Relaxed surfaces of La6Se6S20Hf10K (C2/m)

Miller indices refer to the conventional cell with roughly a = 6.2 Å, b = 18.0 Å, c = 19.4 Å, beta = 90.2°. A slab's termination, or an adsorbate's site, needn't be the most stable one. Unless it was free, the lattice is the bulk crystal's, which may come from another functional.

A (001) slab (20 Hf, 2 K, 12 La, 40 S and 12 Se atoms), relaxed in r2SCAN:
86
Lattice="9.494 0 0 -4.0154 11.6776 0 0 0 35.0912" pbc="T T F"
K -3.998 11.626 8.072
S 7.462 0.338 10.286
S 1.394 1.517 10.288
S 4.758 2.708 10.285
S -1.322 3.845 10.319
S 2.066 5.048 10.288
S 5.467 6.178 10.292
S -0.621 7.349 10.294
S 2.757 8.56 10.287
S -3.329 9.684 10.323
S 0.053 10.892 10.281
Hf 5.43 0.767 11.743
Hf 2.734 3.098 11.741
Hf 3.435 6.603 11.721
Hf -2.648 7.705 11.735
Hf 0.715 8.938 11.724
Hf 8.844 1.88 11.752
Hf 6.134 4.22 11.766
Hf 0.045 5.393 11.767
Hf 4.122 10.062 11.802
Hf -1.944 11.238 11.8
S 3.43 1.157 13.286
S 6.831 2.282 13.338
S 0.696 3.438 13.337
S 4.077 4.641 13.275
S 7.498 5.799 13.273
S 1.426 6.99 13.27
S 4.832 8.117 13.337
S -1.317 9.269 13.338
S 2.054 10.474 13.281
S -4.005 11.648 13.278
La -1.426 4.146 15.59
La -3.432 9.982 15.588
La 6.196 0.442 15.717
La 2.326 2.376 15.721
La 4.19 6.281 15.716
La 0.323 8.216 15.71
Se 5.178 3.315 16.337
Se 1.365 5.268 16.338
Se 3.172 9.153 16.34
Se -0.644 11.105 16.339
Se 9.039 1.32 16.411
Se -2.46 7.157 16.41
Se -1.479 4.304 18.68
Se 6.004 10.145 18.681
Se 6.195 0.356 18.753
Se 2.382 2.309 18.754
Se 4.189 6.197 18.752
Se 0.373 8.149 18.751
La 5.234 3.248 19.37
La 1.364 5.183 19.374
La 3.222 9.086 19.381
La -0.645 11.021 19.375
La -0.508 1.478 19.501
La -2.517 7.32 19.504
S 3.483 0.983 21.816
S 6.865 2.187 21.754
S 0.73 3.342 21.753
S 4.13 4.467 21.805
S -1.944 5.653 21.813
S 1.49 6.827 21.811
S 4.862 8.033 21.753
S -1.287 9.184 21.754
S 2.119 10.311 21.821
S -3.953 11.503 21.819
Hf 7.515 0.231 23.324
Hf 1.426 1.404 23.326
Hf -1.284 3.744 23.339
Hf 2.13 4.857 23.349
Hf 5.489 6.063 23.291
Hf -0.577 7.24 23.289
Hf 4.826 2.526 23.351
Hf 2.83 8.364 23.367
Hf 6.193 9.597 23.356
Hf 0.109 10.699 23.37
S 5.494 0.576 24.803
S -0.612 1.779 24.772
S 2.802 2.916 24.807
S 6.167 4.107 24.804
S 0.098 5.286 24.805
S 3.492 6.41 24.81
S -2.62 7.618 24.768
S 0.788 8.742 24.805
S 4.166 9.953 24.797
S -1.922 11.124 24.799
K -1.951 5.675 27.019

A (15-1) slab (40 Hf, 4 K, 24 La, 80 S and 24 Se atoms), relaxed in r2SCAN with the first 78 atoms held:
172
Lattice="17.8569 0 0 -5.4352 19.7065 0 0 0 29.7169" pbc="T T F"
Hf 1.783 6.849 12.144
Hf 5.371 6.891 12.142
Hf -1.819 6.912 12.166
Hf 8.938 6.853 12.165
Hf 12.466 6.912 12.166
Se 7.276 19.552 12.481
Se 5.88 2.237 12.598
S 12.522 16.479 12.649
S -1.776 16.547 12.705
S 1.812 16.481 12.68
S 5.345 16.541 12.668
S 8.98 16.487 12.698
S -0.002 8.496 12.934
S 3.57 8.469 12.947
S 7.148 8.498 12.947
S 10.682 8.501 12.959
S 14.253 8.501 12.96
La 16.823 3.014 13.059
La 0.294 18.907 13.181
Se 16.874 0.008 13.485
Se 10.011 2.482 13.644
K 1.796 11.098 13.564
La 3.299 3.289 13.948
La 4.627 19.182 14.07
S -3.555 13.698 14.182
S 0.023 13.727 14.182
S 3.595 13.7 14.195
S 7.196 13.695 14.169
S 10.768 13.695 14.169
S 5.368 5.65 14.424
S 1.781 5.716 14.448
S 12.47 5.71 14.43
Se 3.148 0.253 14.53
S 8.927 5.718 14.479
S 16.104 5.656 14.461
Se 14.174 2.645 14.647
Hf -1.779 15.305 14.987
Hf 1.81 15.347 14.984
Hf 5.412 15.285 14.962
Hf 8.983 15.285 14.962
Hf 12.512 15.344 14.964
La 7.295 3.342 15.072
La 8.818 19.353 15.121
Hf 14.302 7.347 15.208
Hf 0.034 7.389 15.206
Hf 3.6 7.351 15.229
Hf 7.129 7.41 15.23
Hf 10.701 7.41 15.23
Se 7.374 0.343 15.545
Se 0.543 2.735 15.662
S -3.525 16.979 15.745
S 0.008 17.039 15.732
S 7.185 16.977 15.713
S 3.643 16.985 15.763
S 10.744 17.045 15.769
S -1.767 8.967 16.011
S 1.811 8.996 16.011
S 5.345 8.999 16.024
S 8.916 8.999 16.024
S 12.517 8.994 15.998
La 11.486 3.513 16.123
La -5.043 19.405 16.245
Se 11.537 0.506 16.549
K 14.316 11.596 16.628
Se 4.674 2.98 16.708
La 15.819 3.787 17.012
La -0.711 19.68 17.134
S 1.859 14.193 17.233
S 5.431 14.193 17.233
S 8.965 14.196 17.246
S 12.543 14.225 17.246
S -1.742 14.198 17.259
S 0.031 6.148 17.488
S 3.59 6.216 17.544
S 7.133 6.208 17.494
S 10.767 6.154 17.525
S 14.301 6.214 17.512
Se 15.668 0.751 17.595
S 12.508 4.863 7.846
S 16.018 4.405 8.221
La 13.686 2.257 8.3
S 5.298 4.459 8.339
S 1.826 4.327 8.466
S 8.877 4.381 8.478
Se 8.164 18.969 8.589
La -0.053 2.275 9.241
Hf 10.672 5.954 9.247
Hf -0.02 5.964 9.264
Hf 14.271 5.987 9.297
Hf 7.09 5.902 9.351
Hf 3.545 6.008 9.368
Se 12.471 19.091 9.492
Se 11.179 1.832 9.64
S 1.722 7.697 9.648
S -1.816 7.691 9.661
S 5.357 7.722 9.681
S 8.898 7.672 9.659
S 12.469 7.687 9.732
La 4.145 2.482 10.176
La 5.736 18.684 10.247
Se -1.172 19.325 10.505
S -1.748 13.825 10.634
Se 15.252 1.97 10.743
K 7.374 10.813 10.745
S 8.92 13.703 10.701
S 5.385 13.803 10.659
S 12.536 13.618 10.75
S 1.797 13.481 10.937
La 8.693 2.734 10.987
La 9.961 18.718 10.968
Se 3.116 19.47 11.427
S -0.029 5.146 11.497
S 10.702 5.059 11.489
S 3.582 5.064 11.575
S 7.14 5.113 11.62
S 14.294 5.136 11.567
Se 1.581 2.17 11.69
Hf -3.555 14.718 11.973
Hf 3.567 14.742 12.024
Hf 10.76 14.695 11.989
Hf 0.016 14.77 11.992
Hf 7.169 14.809 12.02
La -3.694 18.895 11.983
La 12.613 2.854 12.139
Se 8.82 3.099 17.701
Hf 0.056 15.768 17.943
Hf -3.589 15.843 18.008
Hf 3.637 15.822 17.952
Hf 7.157 15.841 17.962
Hf 10.745 15.818 17.987
La 8.864 0.193 18.244
La 1.943 3.799 18.238
Hf -1.771 7.928 18.207
Hf 8.982 7.876 18.162
Hf 12.519 7.939 18.169
Hf 1.807 7.979 18.221
Hf 5.359 7.997 18.211
S 1.743 17.614 18.443
Se 2.154 0.829 18.546
S 8.965 17.598 18.493
S 5.419 17.701 18.475
Se 13.138 3.204 18.57
S 12.511 17.646 18.602
S -1.752 17.525 18.665
La 6.146 3.88 19.001
La 13.035 0.395 19.061
S 14.305 9.182 19.279
S 10.722 9.075 19.391
K 8.742 11.829 19.386
Se 6.271 1.028 19.546
S 0.002 8.899 19.538
S 7.206 8.932 19.519
S 3.579 9.061 19.455
Se -0.547 3.369 19.708
La 17.451 0.515 20.04
S 0.119 15.11 20.447
S -3.539 14.984 20.529
S 10.665 15.032 20.486
S 7.108 15.217 20.521
S 3.6 15.306 20.542
Se 3.761 3.626 20.675
Hf 12.507 16.689 20.802
Hf 8.96 16.888 20.776
Hf 1.813 17.021 20.77
Hf 5.367 17.092 20.769
Hf -1.77 16.675 20.894
La 3.837 0.71 21.041
S 3.557 18.735 21.283
S 7.232 18.58 21.555
S -3.6 18.382 21.66
S 10.791 18.262 21.838
S -0.082 18.113 22.091

A (001) slab (10 Hf, 1 K, 6 La, 20 S and 6 Se atoms), relaxed in r2SCAN with the first 17 atoms held:
43
Lattice="6.1743 0 0 3.0872 8.9781 0 0 0 32.6247" pbc="T T F"
S 0.039 0 13.275
S 3.157 1.774 13.336
S 6.201 3.62 13.277
S 3.114 5.358 13.277
S 6.244 7.204 13.336
La 1.795 0 15.59
La 4.687 2.975 15.718
La 7.774 6.003 15.718
Se 1.639 3.003 16.338
Se 4.726 5.975 16.338
Se 4.781 0 16.411
Se 1.621 0 18.68
Se 4.762 3.003 18.754
Se 7.849 5.975 18.754
La 1.714 2.975 19.373
La 4.801 6.003 19.373
La 4.606 0 19.502
K 0.068 0 8.178
S 2.128 0 10.31
S 5.19 1.817 10.28
S 2.072 3.59 10.273
S 5.159 5.388 10.273
S 8.278 7.161 10.28
Hf 4.129 3.596 11.738
Hf 7.217 5.382 11.738
Hf 4.198 0 11.761
Hf 1.095 1.816 11.793
Hf 4.182 7.162 11.793
S 0.19 0 21.815
S 3.246 1.771 21.755
S 6.372 3.623 21.814
S 3.284 5.356 21.814
S 6.333 7.207 21.755
Hf 5.312 1.799 23.32
Hf 8.399 7.179 23.32
Hf 2.208 0 23.369
Hf 2.261 3.584 23.367
Hf 5.349 5.394 23.367
S 4.299 0 24.762
S 1.201 1.803 24.791
S 4.331 3.594 24.798
S 7.418 5.384 24.798
S 4.288 7.176 24.791

A (101) slab (40 Hf, 4 K, 24 La, 80 S and 24 Se atoms), relaxed in r2SCAN with the first 70 atoms held:
172
Lattice="17.9562 0 0 0 20.3736 0 0 0 27.1836" pbc="T T F"
Hf 1.808 16.42 11.546
Hf 8.978 16.377 11.546
Hf 16.148 16.42 11.546
La 6.003 4.024 11.643
La 11.953 4.024 11.643
Hf 5.387 16.378 11.604
Hf 12.569 16.378 11.604
La 0 4.204 11.791
Se 3.003 3.444 11.865
Se 8.978 3.39 11.938
Se 14.953 3.444 11.865
S 0 18.155 12.109
S 3.62 18.161 12.12
S 7.204 18.204 12.061
S 10.752 18.204 12.061
S 14.336 18.161 12.12
S 1.774 6.762 12.421
S 5.358 6.804 12.362
S 8.978 6.81 12.373
S 12.598 6.804 12.362
S 16.182 6.762 12.421
Se 0 1.202 12.544
Se 5.975 1.148 12.618
Se 11.981 1.148 12.618
La 8.978 0.387 12.691
La 2.975 0.568 12.839
La 14.981 0.568 12.839
Hf 7.17 8.545 12.936
Hf 10.786 8.545 12.936
Hf 0 8.589 12.936
Hf 3.591 8.588 12.878
Hf 14.365 8.588 12.878
S 5.387 10.268 13.426
S 12.569 10.268 13.426
S 1.803 10.279 13.463
S 8.978 10.251 13.469
S 16.153 10.279 13.463
K 0 12.942 13.715
S 1.803 15.605 13.966
S 5.387 15.616 14.004
S 8.978 15.633 13.961
S 12.569 15.616 14.004
S 16.153 15.605 13.966
Hf 0 17.295 14.494
Hf 7.17 17.339 14.494
Hf 10.786 17.339 14.494
La 2.975 4.942 14.59
La 14.981 4.942 14.59
Hf 3.591 17.296 14.551
Hf 14.365 17.296 14.551
La 8.978 5.123 14.738
Se 5.975 4.362 14.812
Se 11.981 4.362 14.812
Se 0 4.308 14.886
S 1.774 19.122 15.009
S 16.182 19.122 15.009
S 5.358 19.08 15.068
S 8.978 19.074 15.056
S 12.598 19.08 15.068
S 0 7.729 15.321
S 3.62 7.723 15.309
S 14.336 7.723 15.309
S 7.204 7.68 15.368
S 10.752 7.68 15.368
Se 8.978 2.12 15.491
La 0 1.306 15.639
Se 3.003 2.066 15.565
Se 14.953 2.066 15.565
La 6.003 1.486 15.786
La 11.953 1.486 15.786
S 5.354 14.392 7.434
S 12.602 14.392 7.434
S 1.777 14.299 7.546
S 16.179 14.299 7.546
S 8.978 13.876 7.869
Hf 3.588 15.546 8.648
Hf 14.368 15.546 8.648
Hf 7.207 15.351 8.69
Hf 10.749 15.351 8.69
Hf 0 15.578 8.655
K 0 11.913 8.781
Se 5.936 2.558 8.95
Se 12.02 2.558 8.95
Se 0 2.458 8.986
La 2.938 3.127 9.008
La 15.019 3.127 9.008
S 3.613 6.025 9.024
S 14.343 6.025 9.024
S 8.978 17.114 9.015
La 8.978 3.36 9.066
S 5.434 17.294 9.116
S 12.522 17.294 9.116
S 1.776 17.362 9.075
S 16.18 17.362 9.075
S 7.205 5.847 9.347
S 10.751 5.847 9.347
S 0 5.918 9.272
Se 8.978 0.391 9.653
Se 2.993 0.297 9.766
Se 14.963 0.297 9.766
La 0 19.895 9.867
La 5.972 20.087 10.015
La 11.984 20.087 10.015
Hf 1.807 7.45 10.122
Hf 5.373 7.525 10.076
Hf 8.978 7.509 10.138
Hf 12.583 7.525 10.076
Hf 16.149 7.45 10.122
S 3.568 9.239 10.337
S 7.169 9.245 10.326
S 10.787 9.245 10.326
S 14.388 9.239 10.337
S 0 9.208 10.351
K 8.978 11.93 10.64
S 0 14.657 10.907
S 3.593 14.677 10.908
S 14.363 14.677 10.908
S 7.155 14.615 11.005
S 10.802 14.615 11.005
Hf 1.809 9.417 15.817
Hf 5.41 9.433 15.764
Hf 8.978 9.437 15.811
Hf 12.546 9.433 15.764
Hf 16.148 9.417 15.817
S 7.156 11.212 16.397
S 10.8 11.212 16.397
S 3.599 11.136 16.5
S 14.357 11.136 16.5
S 0 11.172 16.467
K 8.978 13.918 16.79
S 0 16.688 17.047
S 7.171 16.645 17.099
S 10.785 16.645 17.099
S 3.577 16.66 17.078
S 14.379 16.66 17.078
Hf 1.793 18.421 17.313
Hf 8.978 18.382 17.297
Hf 16.164 18.421 17.313
La 5.978 5.777 17.43
La 11.979 5.777 17.43
Hf 5.374 18.369 17.361
Hf 12.582 18.369 17.361
La 0 6.004 17.576
Se 2.996 5.211 17.656
Se 14.961 5.211 17.656
Se 8.978 5.103 17.776
S 0 19.98 18.147
S 7.206 20.043 18.083
S 10.75 20.043 18.083
S 1.738 8.516 18.316
S 5.432 8.541 18.298
S 12.525 8.541 18.298
S 16.218 8.516 18.316
La 8.978 2.145 18.368
La 2.933 2.383 18.426
La 15.024 2.383 18.426
Se 0 3.06 18.445
S 8.978 8.712 18.382
S 3.607 19.862 18.402
S 14.349 19.862 18.402
Se 5.933 2.939 18.487
Se 12.023 2.939 18.487
Hf 7.212 10.478 18.71
Hf 10.744 10.478 18.71
Hf 3.58 10.302 18.777
Hf 14.376 10.302 18.777
Hf 0 10.391 18.769
S 8.978 11.952 19.534
S 1.814 11.509 19.914
S 16.142 11.509 19.914
S 5.373 11.453 19.955
S 12.583 11.453 19.955

A (101) slab (40 Hf, 4 K, 24 La, 80 S and 24 Se atoms), relaxed in r2SCAN with the first 64 atoms held:
172
Lattice="17.9562 0 0 0 20.3736 0 0 0 27.9066" pbc="T T F"
Se 3.003 2.066 11.742
Se 14.953 2.066 11.742
La 0 1.306 11.816
La 6.003 1.486 11.963
La 11.953 1.486 11.963
Hf 5.387 9.506 12.003
Hf 12.569 9.506 12.003
Hf 1.808 9.463 12.06
Hf 8.978 9.507 12.06
Hf 16.148 9.463 12.06
S 0 11.169 12.593
S 3.591 11.187 12.55
S 7.175 11.198 12.588
S 10.781 11.198 12.588
S 14.365 11.187 12.55
K 8.978 13.86 12.839
S 3.591 16.534 13.128
S 7.175 16.523 13.09
S 10.781 16.523 13.09
S 14.365 16.534 13.128
S 0 16.551 13.085
Hf 8.978 18.214 13.618
Hf 1.808 18.257 13.618
Hf 16.148 18.257 13.618
La 6.003 5.861 13.715
La 11.953 5.861 13.715
Hf 5.387 18.214 13.676
Hf 12.569 18.214 13.676
Se 3.003 5.281 13.936
Se 14.953 5.281 13.936
La 0 6.041 13.862
Se 8.978 5.227 14.01
S 7.204 20.041 14.133
S 10.752 20.041 14.133
S 0 19.992 14.181
S 3.62 19.998 14.192
S 14.336 19.998 14.192
S 5.358 8.641 14.434
S 8.978 8.647 14.445
S 12.598 8.641 14.434
S 1.774 8.598 14.493
S 16.182 8.598 14.493
Se 0 3.039 14.616
Se 5.975 2.985 14.689
Se 11.981 2.985 14.689
La 8.978 2.224 14.763
La 2.975 2.405 14.911
La 14.981 2.405 14.911
Hf 3.591 10.425 14.95
Hf 14.365 10.425 14.95
Hf 0 10.425 15.008
Hf 7.17 10.382 15.008
Hf 10.786 10.382 15.008
S 1.803 12.116 15.535
S 5.387 12.105 15.498
S 8.978 12.088 15.541
S 12.569 12.105 15.498
S 16.153 12.116 15.535
K 0 14.779 15.786
S 1.803 17.441 16.038
S 16.153 17.441 16.038
S 8.978 17.47 16.032
S 5.387 17.452 16.075
S 12.569 17.452 16.075
Se 3.035 3.514 8.081
Se 14.921 3.514 8.081
Se 8.978 3.596 8.056
La 5.993 4.138 8.183
La 11.963 4.138 8.183
S 5.367 6.976 8.151
S 12.589 6.976 8.151
La 0 4.309 8.264
S 8.978 6.913 8.373
S 1.77 6.736 8.528
S 16.186 6.736 8.528
Se 0 1.26 8.731
Se 6.009 1.193 8.817
Se 11.947 1.193 8.817
La 8.978 0.912 9.121
La 3.007 0.784 9.194
La 14.949 0.784 9.194
Hf 0 8.391 9.346
Hf 3.589 8.413 9.271
Hf 7.181 8.395 9.291
Hf 10.775 8.395 9.291
Hf 14.367 8.413 9.271
S 1.796 10.146 9.486
S 5.386 10.144 9.494
S 8.978 10.132 9.54
S 12.57 10.144 9.494
S 16.16 10.146 9.486
S 5.362 16.155 9.545
S 12.595 16.155 9.545
S 1.781 15.939 9.737
S 16.175 15.939 9.737
S 8.978 15.78 9.944
K 0 13.11 10.062
La 2.927 4.972 10.824
La 15.029 4.972 10.824
Hf 0 17.242 10.776
Hf 3.582 17.242 10.806
Hf 7.17 17.209 10.764
Hf 10.786 17.209 10.764
Hf 14.375 17.242 10.806
La 8.978 5.249 10.889
Se 5.96 4.415 11.041
Se 11.997 4.415 11.041
S 8.978 19.018 11.025
S 1.776 19.104 11.068
S 16.18 19.104 11.068
Se 0 4.304 11.165
S 5.349 19.082 11.191
S 12.607 19.082 11.191
S 7.212 7.638 11.598
S 10.745 7.638 11.598
S 0 7.675 11.59
S 3.65 7.665 11.567
S 14.307 7.665 11.567
Se 8.978 2.207 11.707
La 3.02 6.745 16.542
La 14.936 6.745 16.542
Hf 0 19.101 16.488
Hf 3.599 19.094 16.541
Hf 14.358 19.094 16.541
Hf 7.172 19.157 16.495
Hf 10.785 19.157 16.495
La 8.978 6.93 16.689
Se 5.998 6.18 16.812
Se 11.958 6.18 16.812
Se 0 6.129 16.902
S 1.764 0.624 16.998
S 8.978 0.585 17.015
S 16.192 0.624 16.998
S 5.319 0.592 17.058
S 12.638 0.592 17.058
Se 8.978 4.004 17.438
S 3.578 9.556 17.443
S 14.378 9.556 17.443
Se 3.045 3.908 17.55
Se 14.911 3.908 17.55
S 7.221 9.569 17.514
S 10.735 9.569 17.514
La 0 3.208 17.612
S 0 9.692 17.557
La 6.075 3.361 17.721
La 11.882 3.361 17.721
Hf 5.399 11.374 17.832
Hf 12.557 11.374 17.832
Hf 8.978 11.419 17.86
Hf 1.773 11.459 17.877
Hf 16.184 11.459 17.877
S 0 12.95 18.651
K 8.978 15.592 18.665
S 7.178 12.744 18.841
S 10.778 12.744 18.841
S 3.548 18.51 19.025
S 14.409 18.51 19.025
S 3.625 12.499 19.057
S 14.331 12.499 19.057
S 0 18.63 19.104
S 7.221 18.595 19.125
S 10.735 18.595 19.125
Hf 8.978 0.068 19.32
Hf 1.823 20.36 19.346
Hf 16.133 20.36 19.346
Hf 5.338 20.261 19.386
Hf 12.618 20.261 19.386
S 0 1.594 20.041
S 7.102 1.595 19.994
S 10.855 1.595 19.994
S 3.601 1.18 20.529
S 14.355 1.18 20.529

A (010) slab (20 Hf, 2 K, 12 La, 40 S and 12 Se atoms), relaxed in r2SCAN:
86
Lattice="6.1743 0 0 -0.1134 19.4512 0 0 0 31.8581" pbc="T T F"
S 2.001 6.759 7.492
S 4.06 12.693 7.492
S 5.791 4.274 7.634
S 0.27 15.178 7.634
Hf 3.962 5.711 8.285
Hf 2.099 13.74 8.285
Se 1.541 1.181 8.49
Se 4.52 18.27 8.49
La 4.649 1.763 8.667
La 1.412 17.688 8.667
Hf 0.928 5.698 9.463
Hf 5.133 13.754 9.463
S 5.141 7.311 9.64
S 0.92 12.14 9.64
S 2.944 4.062 9.765
S 3.117 15.389 9.765
S 1.911 7.172 11.34
S 4.15 12.279 11.34
S 6.074 4.277 11.389
Hf 4.008 5.782 11.441
Hf 2.053 13.67 11.441
S -0.013 15.174 11.389
Se 4.662 1.139 11.53
La 1.646 1.943 11.477
K -0.057 9.726 11.533
La 4.415 17.508 11.477
Se 1.399 18.312 11.53
S 2.994 4.203 13.226
Hf 0.937 5.77 13.21
S 5.059 7.28 13.227
S 1.002 12.172 13.227
Hf 5.123 13.681 13.21
S 3.067 15.248 13.226
Se 1.504 1.195 14.457
La 4.543 1.854 14.46
La 1.517 17.597 14.46
Se 4.557 18.256 14.457
S 6.054 4.295 15.049
Hf 3.989 5.829 14.964
S 1.918 7.24 15.022
S 4.143 12.211 15.022
Hf 2.071 13.623 14.964
S 0.007 15.156 15.049
S 2.967 4.295 16.81
S 5.005 7.24 16.836
S 1.056 12.211 16.836
S 3.094 15.156 16.81
Hf 0.902 5.829 16.894
Hf 5.159 13.623 16.894
Se 4.591 1.195 17.402
La 1.456 1.854 17.398
La 4.605 17.597 17.398
Se 1.47 18.256 17.402
S 6.081 4.203 18.632
Hf 4.025 5.77 18.649
S 1.971 7.28 18.631
S 4.09 12.172 18.631
Hf 2.036 13.681 18.649
S -0.02 15.248 18.632
Se 1.575 1.139 20.328
K 3.03 9.726 20.325
Se 4.486 18.312 20.328
La 4.734 1.943 20.381
Hf 0.921 5.782 20.417
Hf 5.14 13.67 20.417
La 1.327 17.508 20.381
S 2.986 4.277 20.469
S 4.998 7.172 20.518
S 1.063 12.279 20.518
S 3.074 15.174 20.469
S 6.031 4.062 22.093
S 0.029 15.389 22.093
S 2.054 7.311 22.218
S 4.007 12.14 22.218
Hf 4.015 5.698 22.395
Hf 2.046 13.754 22.395
La 1.562 1.763 23.191
La 4.499 17.688 23.191
Se 4.628 1.181 23.368
Se 1.433 18.27 23.368
Hf 0.874 5.711 23.573
Hf 5.186 13.74 23.573
S 2.704 4.274 24.224
S 3.357 15.178 24.224
S 5.088 6.759 24.366
S 0.972 12.693 24.366

A (20-1) slab (40 Hf, 4 K, 24 La, 80 S and 24 Se atoms), relaxed in r2SCAN:
172
Lattice="17.9562 0 0 8.9781 19.7128 0 0 0 28.0329" pbc="T T F"
S 16.154 12.511 7.62
S 19.759 12.511 7.62
S 12.581 12.319 7.671
S 23.331 12.319 7.671
S 8.978 11.902 7.827
S 5.357 3.995 8.27
S 12.599 3.995 8.27
S 8.978 3.483 8.505
S 1.879 3.456 8.562
S 16.077 3.456 8.562
Hf 17.956 13.033 9.139
Hf 7.173 12.832 9.201
Hf 10.783 12.832 9.201
Hf 14.362 12.934 9.207
Hf 21.551 12.934 9.207
Se 11.949 17.666 9.294
Se 17.956 17.728 9.269
Se 23.964 17.666 9.294
La 8.978 17.24 9.43
La 14.953 17.159 9.506
La 20.959 17.159 9.506
K 8.978 9.084 9.572
Se 5.949 0.362 9.711
Se 12.007 0.362 9.711
Se 17.956 0.359 9.8
La 2.942 0.953 9.817
La 15.014 0.953 9.817
Hf 17.956 4.536 9.841
Hf 7.13 4.61 9.828
Hf 10.826 4.61 9.828
Hf 3.644 4.747 9.865
Hf 14.312 4.747 9.865
La 8.978 1.003 10.006
S 8.978 14.374 10.182
S 12.582 14.389 10.34
S 23.331 14.389 10.34
S 16.172 14.518 10.339
S 19.741 14.518 10.339
S 8.978 6.122 10.716
S 16.202 6.142 10.755
S 19.71 6.142 10.755
S 5.447 6.194 10.874
S 12.51 6.194 10.874
S 14.384 11.264 10.943
S 21.529 11.264 10.943
S 17.956 11.363 10.877
S 7.162 11.22 10.988
S 10.794 11.22 10.988
S 3.67 3.119 11.661
S 7.215 3.072 11.693
S 10.741 3.072 11.693
S 14.286 3.119 11.661
S 17.956 3.121 11.734
La 17.956 16.47 12.101
K 17.956 8.518 12.274
Hf 8.978 12.585 12.283
Hf 12.582 12.561 12.283
Hf 16.129 12.628 12.259
Hf 19.783 12.628 12.259
Hf 23.331 12.561 12.283
La 11.981 16.544 12.283
La 23.932 16.544 12.283
Se 8.978 17.257 12.322
Se 14.959 17.237 12.39
Se 20.953 17.237 12.39
Se 11.957 19.586 12.669
Se 23.955 19.586 12.669
La 5.968 0.538 12.753
La 11.989 0.538 12.753
Se 17.956 19.544 12.754
Hf 5.378 4.617 12.929
Hf 8.978 4.61 12.941
Hf 12.578 4.617 12.929
Hf 16.126 4.551 12.926
Hf 19.787 4.551 12.926
La 17.956 0.553 12.952
S 17.956 13.945 13.438
S 7.197 14.029 13.378
S 10.759 14.029 13.378
S 14.331 13.99 13.409
S 21.581 13.99 13.409
S 17.956 5.926 14.007
S 3.592 5.97 14.008
S 7.189 5.96 14.047
S 10.767 5.96 14.047
S 14.365 5.97 14.008
S 5.386 10.736 14.025
S 12.57 10.736 14.025
S 16.167 10.746 13.986
S 19.745 10.746 13.986
S 8.978 10.78 14.025
S 5.353 2.716 14.624
S 12.603 2.716 14.624
S 8.978 2.76 14.595
S 1.781 2.676 14.655
S 16.175 2.676 14.655
Hf 14.356 12.088 15.104
Hf 17.956 12.095 15.092
Hf 21.556 12.088 15.104
Hf 7.147 12.155 15.107
Hf 10.809 12.155 15.107
La 8.978 16.152 15.08
La 14.946 16.167 15.28
La 20.967 16.167 15.28
Se 17.956 16.874 15.279
Se 11.957 16.832 15.364
Se 23.955 16.832 15.364
Se 14.959 19.181 15.643
Se 20.953 19.181 15.643
Hf 3.604 4.144 15.75
Hf 14.353 4.144 15.75
Se 8.978 19.161 15.711
La 3.003 0.162 15.75
La 14.953 0.162 15.75
Hf 7.151 4.078 15.774
Hf 10.805 4.078 15.774
Hf 17.956 4.12 15.75
K 8.978 8.188 15.758
La 8.978 0.235 15.932
S 8.978 13.585 16.299
S 16.193 13.634 16.34
S 19.72 13.634 16.34
S 12.648 13.586 16.372
S 23.265 13.586 16.372
S 16.141 5.486 17.045
S 19.772 5.486 17.045
S 5.406 5.441 17.09
S 12.551 5.441 17.09
S 8.978 5.342 17.155
S 14.425 10.512 17.159
S 21.488 10.512 17.159
S 7.224 10.563 17.278
S 10.732 10.563 17.278
S 17.956 10.583 17.317
S 7.194 2.188 17.694
S 10.763 2.188 17.694
S 3.604 2.316 17.693
S 14.353 2.316 17.693
S 17.956 2.332 17.85
La 17.956 15.702 18.027
Hf 12.622 11.958 18.167
Hf 23.291 11.958 18.167
Hf 16.108 12.096 18.205
Hf 19.804 12.096 18.205
Hf 8.978 12.169 18.192
La 11.92 15.752 18.216
La 23.992 15.752 18.216
Se 8.978 16.347 18.233
Se 14.927 16.344 18.322
Se 20.985 16.344 18.322
K 17.956 7.621 18.461
La 14.953 19.259 18.527
La 20.959 19.259 18.527
La 8.978 19.178 18.603
Se 11.949 18.753 18.739
Se 23.964 18.753 18.739
Hf 5.384 3.772 18.826
Hf 12.573 3.772 18.826
Hf 1.805 3.873 18.832
Hf 16.151 3.873 18.832
Se 17.956 18.69 18.764
Hf 8.978 3.672 18.894
S 7.099 13.25 19.471
S 10.857 13.25 19.471
S 17.956 13.222 19.528
S 14.336 12.711 19.763
S 21.577 12.711 19.763
S 17.956 4.803 20.205
S 7.176 4.194 20.413
S 10.78 4.194 20.413
S 3.603 4.386 20.362
S 14.353 4.386 20.362
